Relaxed structures: Pmmn Cu3Ge(001) on I-4 Zr3Te(110)

4 cells of Cu3Ge(001) on 2 of Zr3Te(110), with [100] along [1-1-1]; the film is strained by +4.8% and −0.1% in the plane and −2.1% along its normal. The learned potential PET-MAD placed the film on the substrate, for up to three pairs of terminations. DFT then relaxed up to 6 Å on each side of the interface, with the rest of the substrate held and the rest of the film rigid, and the same atoms of each slab alone.

The interface (72 Cu, 24 Ge, 16 Te and 48 Zr atoms), relaxed in r2SCAN+rVV10:
160
Lattice="-2.8245 8.0364 0 -11.298 0 0 0 0 43.2" pbc="T T F"
Te -10.205 1.332 7.503
Te -4.556 1.332 7.503
Te -9.737 6 8.051
Te -4.088 6 8.051
Zr -7.388 0.934 8.451
Zr -1.74 0.934 8.451
Zr -12.586 6.733 8.793
Zr -6.937 6.733 8.793
Zr -11.161 3.671 9.071
Zr -5.512 3.671 9.071
Zr -8.495 4.289 10.417
Zr -2.846 4.289 10.417
Zr -9.772 1.289 10.546
Zr -4.123 1.289 10.546
Zr -10.017 7.059 10.877
Zr -4.368 7.059 10.877
Te -6.928 1.967 11.08
Te -1.279 1.967 11.08
Te -12.847 6.625 11.636
Te -7.198 6.625 11.636
Zr -11.084 4.206 12.155
Zr -5.435 4.206 12.155
Zr -11.223 0.776 13.407
Zr -5.574 0.776 13.407
Zr -8.689 2.53 13.49
Zr -3.04 2.53 13.49
Zr -8.689 5.507 13.823
Zr -3.04 5.507 13.823
Zr -11.223 7.26 13.906
Zr -5.574 7.26 13.906
Zr -11.082 3.852 15.145
Zr -5.433 3.852 15.145
Te -7.192 1.44 15.715
Te -1.543 1.44 15.715
Te -12.58 6.077 16.234
Te -6.931 6.077 16.234
Zr -10.009 0.984 16.385
Zr -4.36 0.984 16.385
Zr -9.763 6.747 16.691
Zr -4.114 6.747 16.691
Zr -8.548 3.769 16.899
Zr -2.899 3.769 16.899
Zr -11.363 4.306 18.416
Zr -5.715 4.287 18.423
Zr -6.937 1.298 18.634
Zr -1.291 1.301 18.626
Zr -12.844 7.09 18.998
Zr -7.215 7.066 19.002
Te -9.745 1.992 19.06
Te -4.09 1.967 19.081
Te -4.371 6.631 19.642
Te -10.024 6.629 19.688
Zr -8.277 4.222 20.211
Zr -2.632 4.233 20.166
Zr -2.796 0.73 21.422
Zr -8.418 0.834 21.384
Zr -11.515 2.514 21.369
Zr -5.815 2.521 21.409
Zr -5.795 5.462 21.837
Zr -11.508 5.505 21.889
Zr -2.871 7.069 22.143
Zr -8.513 7.104 22.203
Zr -8.769 3.676 23.08
Zr -2.866 3.747 23.081
Ge -10.261 1.198 23.35
Ge -4.459 1.341 23.489
Cu -1.448 1.427 23.73
Cu -6.92 1.427 23.755
Cu -11.339 7.561 23.801
Ge -11.519 3.708 23.99
Cu -5.416 3.576 24.107
Ge -7.033 5.58 24.259
Cu -4.202 5.871 24.256
Cu -5.814 7.69 24.419
Cu -10.019 5.73 24.56
Cu -12.917 5.77 24.587
Cu -8.406 7.606 24.92
Cu -2.945 7.901 25.049
Cu -8.951 1.543 25.2
Cu -7.411 3.377 25.341
Cu -3.971 1.727 25.881
Cu -10.116 3.67 25.938
Ge -3.618 4.114 25.896
Cu -1.484 2.898 26.011
Cu -6.623 1.216 26.376
Cu -8.121 5.367 26.397
Cu -5.535 5.934 26.394
Cu -12.127 7.527 26.355
Ge -1.975 0.39 26.738
Cu -2.879 6.157 26.776
Cu -11.849 5.172 26.884
Ge -9.909 6.814 26.915
Cu -10.932 1.418 27.007
Cu -5.688 3.479 27.064
Cu -7.344 7.664 27.108
Ge -8.528 2.532 27.275
Cu -2.942 2.592 28.266
Cu -9.368 4.596 28.44
Cu -7.882 0.472 28.536
Ge -11.782 3.42 28.494
Ge -5.287 1.538 28.557
Ge -6.77 5.532 28.551
Cu -4.392 6.602 28.593
Ge -13.195 7.523 28.602
Cu -3.438 0.039 29.253
Cu -0.958 1.042 29.255
Cu -9.793 2.048 29.253
Cu -7.313 3.051 29.255
Cu -4.85 4.057 29.253
Cu -2.37 5.061 29.255
Cu -11.206 6.066 29.253
Cu -8.726 7.07 29.255
Cu -9.077 0.036 30.707
Cu -6.617 1.046 30.709
Cu -4.134 2.045 30.707
Cu -1.674 3.055 30.709
Cu -10.489 4.054 30.707
Cu -8.029 5.064 30.709
Cu -5.546 6.063 30.707
Cu -3.086 7.073 30.709
Ge -2.196 0.541 31.347
Ge -8.551 2.55 31.347
Ge -3.609 4.559 31.347
Ge -9.964 6.569 31.347
Cu -11.024 1.544 31.435
Cu -6.081 3.553 31.435
Cu -12.436 5.562 31.435
Cu -7.494 7.571 31.435
Cu -7.844 0.538 32.894
Ge -5.372 1.542 32.948
Cu -2.901 2.547 32.894
Ge -11.727 3.551 32.948
Cu -9.256 4.556 32.894
Ge -6.784 5.56 32.948
Cu -4.313 6.565 32.894
Ge -13.139 7.569 32.948
Cu -3.397 0.053 33.556
Cu -0.991 1.021 33.556
Cu -9.752 2.062 33.556
Cu -7.346 3.03 33.556
Cu -4.809 4.071 33.556
Cu -2.404 5.039 33.556
Cu -11.164 6.08 33.556
Cu -8.759 7.048 33.556
Cu -9.048 0.036 35.105
Cu -6.639 1.036 35.107
Cu -4.105 2.045 35.105
Cu -1.696 3.046 35.107
Cu -10.46 4.054 35.105
Cu -8.051 5.055 35.107
Cu -5.517 6.063 35.105
Cu -3.108 7.064 35.107
Cu -11.019 1.54 35.626
Cu -6.076 3.549 35.626
Cu -12.432 5.558 35.626
Cu -7.489 7.567 35.626
Ge -2.194 0.538 35.753
Ge -8.549 2.547 35.753
Ge -3.606 4.556 35.753
Ge -9.961 6.565 35.753

The strained slab of Pmmn Cu3Ge(001) alone (72 Cu and 24 Ge atoms), relaxed in r2SCAN+rVV10:
96
Lattice="-2.8245 8.0364 0 -11.298 0 0 0 0 25.6" pbc="T T F"
Ge -5.378 1.554 7.011
Ge -11.733 3.563 7.011
Ge -6.79 5.572 7.011
Ge -13.145 7.581 7.011
Cu -7.849 0.549 7.138
Cu -2.906 2.559 7.138
Cu -9.261 4.568 7.138
Cu -4.318 6.577 7.138
Cu -3.486 0.045 7.632
Cu -0.914 1.054 7.632
Cu -9.841 2.054 7.632
Cu -7.269 3.063 7.632
Cu -4.898 4.063 7.632
Cu -2.326 5.072 7.632
Cu -11.253 6.072 7.632
Cu -8.681 7.082 7.632
Cu -9.116 0.035 9.2
Cu -6.582 1.065 9.2
Cu -4.173 2.044 9.2
Cu -1.639 3.074 9.2
Cu -10.528 4.053 9.2
Cu -7.994 5.083 9.2
Cu -5.585 6.062 9.2
Cu -3.051 7.092 9.2
Ge -2.2 0.55 9.751
Ge -8.555 2.559 9.751
Ge -3.612 4.568 9.751
Ge -9.967 6.577 9.751
Cu -11.027 1.554 9.868
Cu -6.084 3.563 9.868
Cu -12.439 5.572 9.868
Cu -7.496 7.582 9.868
Cu -7.849 0.551 11.348
Cu -2.906 2.56 11.348
Cu -9.261 4.569 11.348
Cu -4.319 6.578 11.348
Ge -5.378 1.555 11.419
Ge -11.733 3.564 11.419
Ge -6.79 5.573 11.419
Ge -13.146 7.582 11.419
Cu -3.441 0.049 12.074
Cu -0.961 1.053 12.075
Cu -9.796 2.058 12.074
Cu -7.316 3.062 12.075
Cu -4.853 4.067 12.074
Cu -2.373 5.071 12.075
Cu -11.208 6.076 12.074
Cu -8.728 7.08 12.075
Cu -9.08 0.046 13.528
Cu -6.62 1.056 13.529
Cu -4.137 2.055 13.528
Cu -1.677 3.065 13.529
Cu -10.492 4.064 13.528
Cu -8.032 5.074 13.529
Cu -5.549 6.073 13.528
Cu -3.089 7.083 13.529
Ge -2.199 0.551 14.167
Ge -8.554 2.561 14.167
Ge -3.611 4.57 14.167
Ge -9.966 6.579 14.167
Cu -11.027 1.554 14.256
Cu -6.084 3.563 14.256
Cu -12.439 5.572 14.256
Cu -7.496 7.582 14.256
Cu -7.846 0.548 15.714
Cu -2.903 2.557 15.714
Cu -9.258 4.567 15.714
Cu -4.316 6.576 15.714
Ge -5.374 1.552 15.769
Ge -11.729 3.561 15.769
Ge -6.787 5.57 15.769
Ge -13.142 7.579 15.769
Cu -3.399 0.063 16.377
Cu -0.994 1.031 16.377
Cu -9.755 2.072 16.377
Cu -7.349 3.04 16.377
Cu -4.812 4.082 16.377
Cu -2.406 5.049 16.377
Cu -11.167 6.091 16.377
Cu -8.761 7.058 16.377
Cu -9.051 0.046 17.926
Cu -6.641 1.047 17.928
Cu -4.108 2.055 17.926
Cu -1.699 3.056 17.928
Cu -10.463 4.064 17.926
Cu -8.054 5.065 17.928
Cu -5.52 6.074 17.926
Cu -3.111 7.074 17.928
Cu -11.022 1.55 18.447
Cu -6.079 3.559 18.447
Cu -12.434 5.568 18.447
Cu -7.491 7.577 18.447
Ge -2.196 0.548 18.573
Ge -8.551 2.557 18.573
Ge -3.608 4.566 18.573
Ge -9.964 6.575 18.573

The interface (72 Cu, 24 Ge, 16 Te and 48 Zr atoms), relaxed in r2SCAN+rVV10:
160
Lattice="-2.8245 8.0364 0 -11.298 0 0 0 0 43.2" pbc="T T F"
Te -10.205 1.332 7.547
Te -4.556 1.332 7.547
Te -9.737 6 8.096
Te -4.088 6 8.096
Zr -7.388 0.934 8.495
Zr -1.74 0.934 8.495
Zr -12.586 6.733 8.838
Zr -6.937 6.733 8.838
Zr -11.161 3.671 9.116
Zr -5.512 3.671 9.116
Zr -8.495 4.289 10.461
Zr -2.846 4.289 10.461
Zr -9.772 1.289 10.59
Zr -4.123 1.289 10.59
Zr -10.017 7.059 10.921
Zr -4.368 7.059 10.921
Te -6.928 1.967 11.124
Te -1.279 1.967 11.124
Te -12.847 6.625 11.68
Te -7.198 6.625 11.68
Zr -11.084 4.206 12.199
Zr -5.435 4.206 12.199
Zr -11.223 0.776 13.451
Zr -5.574 0.776 13.451
Zr -8.689 2.53 13.534
Zr -3.04 2.53 13.534
Zr -8.689 5.507 13.867
Zr -3.04 5.507 13.867
Zr -11.223 7.26 13.95
Zr -5.574 7.26 13.95
Zr -11.082 3.852 15.189
Zr -5.433 3.852 15.189
Te -7.192 1.44 15.76
Te -1.543 1.44 15.76
Te -12.58 6.077 16.279
Te -6.931 6.077 16.279
Zr -10.009 0.984 16.429
Zr -4.36 0.984 16.429
Zr -9.763 6.747 16.735
Zr -4.114 6.747 16.735
Zr -8.548 3.769 16.943
Zr -2.899 3.769 16.943
Zr -11.342 4.334 18.468
Zr -5.716 4.298 18.471
Zr -6.935 1.333 18.649
Zr -1.292 1.282 18.655
Te -9.731 2.013 19.088
Te -4.106 1.975 19.114
Zr -12.828 7.114 19.062
Zr -7.175 7.066 19.06
Te -4.368 6.626 19.75
Te -9.964 6.693 19.751
Zr -2.606 4.237 20.158
Zr -8.274 4.235 20.272
Zr -11.512 2.443 21.344
Zr -2.85 0.805 21.437
Zr -8.426 0.876 21.435
Zr -5.789 2.454 21.533
Zr -11.496 5.466 21.793
Zr -5.846 5.393 21.955
Zr -2.869 7.149 22.262
Zr -8.468 7.103 22.393
Zr -2.866 3.744 22.928
Zr -8.463 3.666 23.259
Cu -10.25 1.386 23.475
Cu -4.393 1.257 23.749
Ge -11.445 7.481 23.699
Cu -6.827 1.244 23.829
Ge -11.216 3.627 23.795
Ge -5.669 7.403 23.803
Cu -1.433 1.355 23.874
Cu -5.8 3.628 24.076
Cu -12.746 5.643 24.392
Cu -9.9 5.669 24.537
Cu -4.083 5.72 24.497
Cu -7.255 5.724 24.76
Cu -13.924 7.736 25.076
Cu -8.761 1.285 25.283
Ge -3.866 3.012 25.291
Cu -1.507 3.428 25.451
Ge -8.702 7.715 25.752
Cu -10.101 3.159 26.003
Ge -7.512 3.44 26.049
Cu -3.476 0.629 26.156
Cu -11.219 6.954 26.275
Cu -5.303 4.739 26.386
Ge -0.894 1.402 26.489
Ge -2.432 5.744 26.584
Cu -9.118 5.363 26.918
Cu -4.468 7.102 26.939
Cu -5.347 2.3 27.093
Cu -10.113 0.454 27.216
Cu -7.477 1.127 27.228
Cu -11.616 4.618 27.193
Cu -6.9 6.429 27.193
Cu -2.856 3.231 27.393
Cu -8.65 3.265 28.338
Cu -4.794 0.327 28.534
Cu -2.288 1.108 28.528
Cu -11.087 2.412 28.485
Cu -9.956 7.172 28.543
Cu -6.259 4.247 28.597
Cu -3.772 5.283 28.57
Cu -12.46 6.414 28.644
Ge -9.099 0.807 29.308
Ge -4.156 2.816 29.308
Ge -10.511 4.825 29.308
Ge -5.568 6.835 29.308
Cu -6.626 1.809 29.359
Cu -1.684 3.818 29.359
Cu -8.039 5.827 29.359
Cu -3.096 7.836 29.359
Cu -3.449 0.806 30.817
Cu -9.805 2.815 30.817
Cu -4.862 4.824 30.817
Cu -11.217 6.833 30.817
Ge -0.979 1.81 30.869
Ge -7.334 3.819 30.869
Ge -2.391 5.828 30.869
Ge -8.746 7.837 30.869
Cu -10.328 0.311 31.499
Cu -7.871 1.298 31.498
Cu -5.385 2.321 31.499
Cu -2.928 3.307 31.498
Cu -11.741 4.33 31.499
Cu -9.283 5.316 31.498
Cu -6.798 6.339 31.499
Cu -4.34 7.325 31.498
Cu -4.7 0.287 33.038
Cu -2.199 1.321 33.04
Cu -11.055 2.296 33.038
Cu -8.554 3.331 33.04
Cu -6.113 4.305 33.038
Cu -3.611 5.34 33.04
Cu -12.468 6.314 33.038
Cu -9.966 7.349 33.04
Ge -9.097 0.803 33.62
Cu -6.626 1.808 33.606
Ge -4.154 2.812 33.62
Cu -1.683 3.817 33.606
Ge -10.509 4.821 33.62
Cu -8.038 5.826 33.606
Ge -5.566 6.83 33.62
Cu -3.095 7.835 33.606
Cu -3.449 0.799 35.247
Cu -9.804 2.809 35.247
Cu -4.861 4.818 35.247
Cu -11.216 6.827 35.247
Ge -0.977 1.805 35.401
Ge -7.332 3.814 35.401
Ge -2.389 5.823 35.401
Ge -8.744 7.832 35.401
Cu -10.341 0.309 35.709
Cu -7.85 1.293 35.708
Cu -5.398 2.318 35.709
Cu -2.907 3.303 35.708
Cu -11.753 4.328 35.709
Cu -9.262 5.312 35.708
Cu -6.811 6.337 35.709
Cu -4.32 7.321 35.708

The strained slab of Pmmn Cu3Ge(001) alone (72 Cu and 24 Ge atoms), relaxed in r2SCAN+rVV10:
96
Lattice="-2.8245 8.0364 0 -11.298 0 0 0 0 25.6" pbc="T T F"
Cu -4.684 0.313 7.165
Cu -2.229 1.33 7.164
Cu -11.039 2.319 7.165
Cu -8.584 3.339 7.164
Cu -6.096 4.33 7.164
Cu -3.641 5.347 7.166
Cu -12.451 6.339 7.165
Cu -9.996 7.356 7.165
Ge -9.105 0.821 7.438
Ge -4.163 2.83 7.437
Ge -10.518 4.838 7.437
Ge -5.575 6.849 7.438
Cu -6.635 1.825 7.612
Cu -1.69 3.834 7.611
Cu -8.046 5.844 7.612
Cu -3.105 7.851 7.612
Ge -0.986 1.827 9.238
Ge -7.341 3.836 9.237
Ge -2.398 5.845 9.237
Ge -8.754 7.854 9.238
Cu -3.456 0.822 9.273
Cu -9.813 2.834 9.273
Cu -4.871 4.84 9.274
Cu -11.225 6.852 9.274
Cu -10.325 0.342 9.837
Cu -7.889 1.307 9.838
Cu -5.381 2.349 9.837
Cu -2.946 3.315 9.837
Cu -11.737 4.36 9.838
Cu -9.301 5.325 9.837
Cu -6.794 6.368 9.838
Cu -4.358 7.332 9.838
Cu -4.696 0.316 11.378
Cu -2.221 1.334 11.379
Cu -11.051 2.325 11.378
Cu -8.576 3.343 11.378
Cu -6.109 4.333 11.379
Cu -3.633 5.351 11.378
Cu -12.464 6.343 11.379
Cu -9.988 7.361 11.379
Ge -9.108 0.827 12.023
Ge -4.165 2.836 12.023
Ge -10.52 4.845 12.023
Ge -5.577 6.854 12.023
Cu -6.636 1.828 12.074
Cu -1.693 3.837 12.074
Cu -8.048 5.847 12.074
Cu -3.105 7.856 12.074
Cu -3.458 0.825 13.532
Cu -9.814 2.834 13.532
Cu -4.871 4.843 13.532
Cu -11.226 6.853 13.532
Ge -0.988 1.829 13.585
Ge -7.343 3.838 13.585
Ge -2.4 5.847 13.585
Ge -8.755 7.856 13.585
Cu -10.337 0.331 14.215
Cu -7.88 1.318 14.214
Cu -5.394 2.34 14.215
Cu -2.937 3.327 14.214
Cu -11.75 4.349 14.215
Cu -9.293 5.336 14.214
Cu -6.807 6.358 14.215
Cu -4.35 7.345 14.214
Cu -4.709 0.306 15.754
Cu -2.208 1.341 15.756
Cu -11.065 2.315 15.754
Cu -8.563 3.35 15.756
Cu -6.122 4.324 15.754
Cu -3.62 5.359 15.756
Cu -12.477 6.333 15.754
Cu -9.975 7.368 15.756
Ge -9.106 0.822 16.336
Cu -6.635 1.827 16.321
Ge -4.163 2.831 16.336
Cu -1.692 3.836 16.321
Ge -10.518 4.84 16.336
Cu -8.047 5.845 16.321
Ge -5.576 6.85 16.336
Cu -3.104 7.854 16.321
Cu -3.458 0.819 17.963
Cu -9.813 2.828 17.963
Cu -4.87 4.837 17.963
Cu -11.225 6.846 17.963
Ge -0.986 1.824 18.117
Ge -7.341 3.833 18.117
Ge -2.398 5.842 18.117
Ge -8.753 7.851 18.117
Cu -10.35 0.329 18.424
Cu -7.859 1.313 18.423
Cu -5.407 2.338 18.424
Cu -2.917 3.322 18.423
Cu -11.762 4.347 18.424
Cu -9.272 5.331 18.423
Cu -6.82 6.356 18.424
Cu -4.329 7.34 18.423

The interface (72 Cu, 24 Ge, 16 Te and 48 Zr atoms), relaxed in r2SCAN+rVV10:
160
Lattice="-2.8245 8.0364 0 -11.298 0 0 0 0 40.96" pbc="T T F"
Te -6.928 2.056 6.653
Te -1.279 2.056 6.653
Zr -8.702 4.407 6.68
Zr -3.053 4.407 6.68
Zr -9.782 1.403 6.867
Zr -4.133 1.403 6.867
Zr -9.915 7.237 7.329
Zr -4.266 7.237 7.329
Te -12.734 6.648 7.555
Te -7.085 6.648 7.555
Zr -11.086 4.184 8.247
Zr -5.438 4.184 8.247
Zr -11.234 0.875 9.439
Zr -5.585 0.875 9.439
Zr -8.607 2.586 9.434
Zr -2.958 2.586 9.434
Zr -8.676 5.569 9.863
Zr -3.027 5.569 9.863
Zr -11.242 7.304 9.996
Zr -5.593 7.304 9.996
Zr -11.082 3.852 11.188
Zr -5.433 3.852 11.188
Te -7.192 1.44 11.758
Te -1.543 1.44 11.758
Te -12.58 6.077 12.277
Te -6.931 6.077 12.277
Zr -10.009 0.984 12.428
Zr -4.36 0.984 12.428
Zr -9.763 6.747 12.734
Zr -4.114 6.747 12.734
Zr -8.548 3.769 12.942
Zr -2.899 3.769 12.942
Zr -11.373 4.268 14.494
Zr -5.724 4.268 14.494
Zr -6.938 1.29 14.701
Zr -1.289 1.29 14.701
Zr -12.833 7.053 15.007
Zr -7.184 7.053 15.007
Te -9.755 1.96 15.158
Te -4.106 1.96 15.158
Te -10.016 6.596 15.677
Te -4.367 6.596 15.677
Zr -8.276 4.2 16.209
Zr -2.628 4.187 16.261
Zr -8.362 0.802 17.45
Zr -2.733 0.811 17.515
Zr -11.504 2.522 17.594
Zr -5.884 2.568 17.589
Zr -11.56 5.472 17.838
Zr -5.918 5.514 17.87
Zr -8.344 7.381 17.869
Zr -2.755 7.253 17.974
Zr -8.322 3.9 19.156
Zr -2.56 3.935 19.341
Te -9.975 1.267 19.772
Te -4.296 1.61 19.86
Te -9.821 6.243 20.107
Te -4.239 6.185 20.2
Zr -7.149 1.055 20.521
Zr -11.057 3.737 20.681
Zr -7.043 6.946 20.717
Zr -1.454 1.069 20.847
Zr -5.873 3.884 20.94
Zr -12.645 6.609 20.908
Cu -8.502 3.1 22.045
Ge -1.711 3.725 22.417
Cu -3.841 2.666 22.735
Cu -8.8 0.662 22.829
Ge -7.622 5.358 22.824
Cu -5.218 6.722 22.812
Ge -6.282 1.84 22.93
Ge -2.776 7.825 22.93
Cu -10.134 4.764 22.991
Cu -10.908 2.318 23.244
Cu -9.511 7.291 23.232
Cu -4.344 0.164 23.373
Cu -1.994 1.143 23.52
Cu -3.196 5.311 23.469
Cu -12.075 6.241 23.527
Cu -5.587 4.229 23.633
Cu -2.546 3.255 24.866
Cu -9.986 0.29 25.006
Cu -7.51 1.237 24.964
Cu -5.025 2.169 24.996
Cu -11.452 4.205 24.98
Cu -8.851 5.315 24.977
Cu -6.439 6.227 24.983
Cu -3.978 7.225 25.003
Ge -9.45 2.77 25.388
Ge -10.823 6.759 25.574
Ge -3.111 0.702 25.662
Cu -0.63 1.746 25.651
Cu -7.011 3.707 25.675
Ge -4.44 4.741 25.692
Cu -13.295 5.766 25.712
Cu -8.384 7.751 25.661
Cu -10.121 4.722 27.138
Cu -8.722 0.733 27.154
Ge -6.261 1.723 27.21
Cu -3.766 2.725 27.15
Ge -1.313 3.717 27.176
Ge -7.667 5.733 27.205
Cu -5.2 6.741 27.179
Ge -14.008 7.776 27.202
Cu -4.311 0.214 27.887
Cu -1.831 1.217 27.888
Cu -10.666 2.223 27.887
Cu -8.186 3.226 27.888
Cu -5.724 4.232 27.887
Cu -3.244 5.235 27.888
Cu -12.079 6.241 27.887
Cu -9.599 7.245 27.888
Cu -9.95 0.211 29.341
Cu -7.49 1.221 29.342
Cu -5.007 2.22 29.341
Cu -2.547 3.23 29.342
Cu -11.362 4.229 29.341
Cu -8.902 5.239 29.342
Cu -6.42 6.238 29.341
Cu -3.96 7.248 29.342
Ge -3.069 0.716 29.98
Ge -9.425 2.725 29.98
Ge -4.482 4.734 29.98
Ge -10.837 6.743 29.98
Cu -11.897 1.719 30.069
Cu -6.954 3.728 30.069
Cu -13.31 5.737 30.069
Cu -8.367 7.746 30.069
Cu -8.717 0.713 31.527
Cu -3.774 2.722 31.527
Cu -10.129 4.731 31.527
Cu -5.186 6.74 31.527
Ge -6.245 1.717 31.582
Ge -12.6 3.726 31.582
Ge -7.657 5.735 31.582
Ge -14.012 7.744 31.582
Cu -4.27 0.228 32.19
Cu -1.864 1.196 32.189
Cu -10.625 2.237 32.19
Cu -8.22 3.205 32.189
Cu -5.682 4.246 32.19
Cu -3.277 5.214 32.189
Cu -12.037 6.255 32.19
Cu -9.632 7.223 32.189
Cu -9.921 0.211 33.739
Cu -7.512 1.211 33.741
Cu -4.978 2.22 33.739
Cu -2.569 3.22 33.741
Cu -11.333 4.229 33.739
Cu -8.924 5.23 33.741
Cu -6.391 6.238 33.739
Cu -3.981 7.239 33.741
Cu -11.893 1.714 34.259
Cu -6.95 3.724 34.259
Cu -13.305 5.733 34.259
Cu -8.362 7.742 34.259
Ge -3.067 0.713 34.386
Ge -9.422 2.722 34.386
Ge -4.479 4.731 34.386
Ge -10.834 6.74 34.386
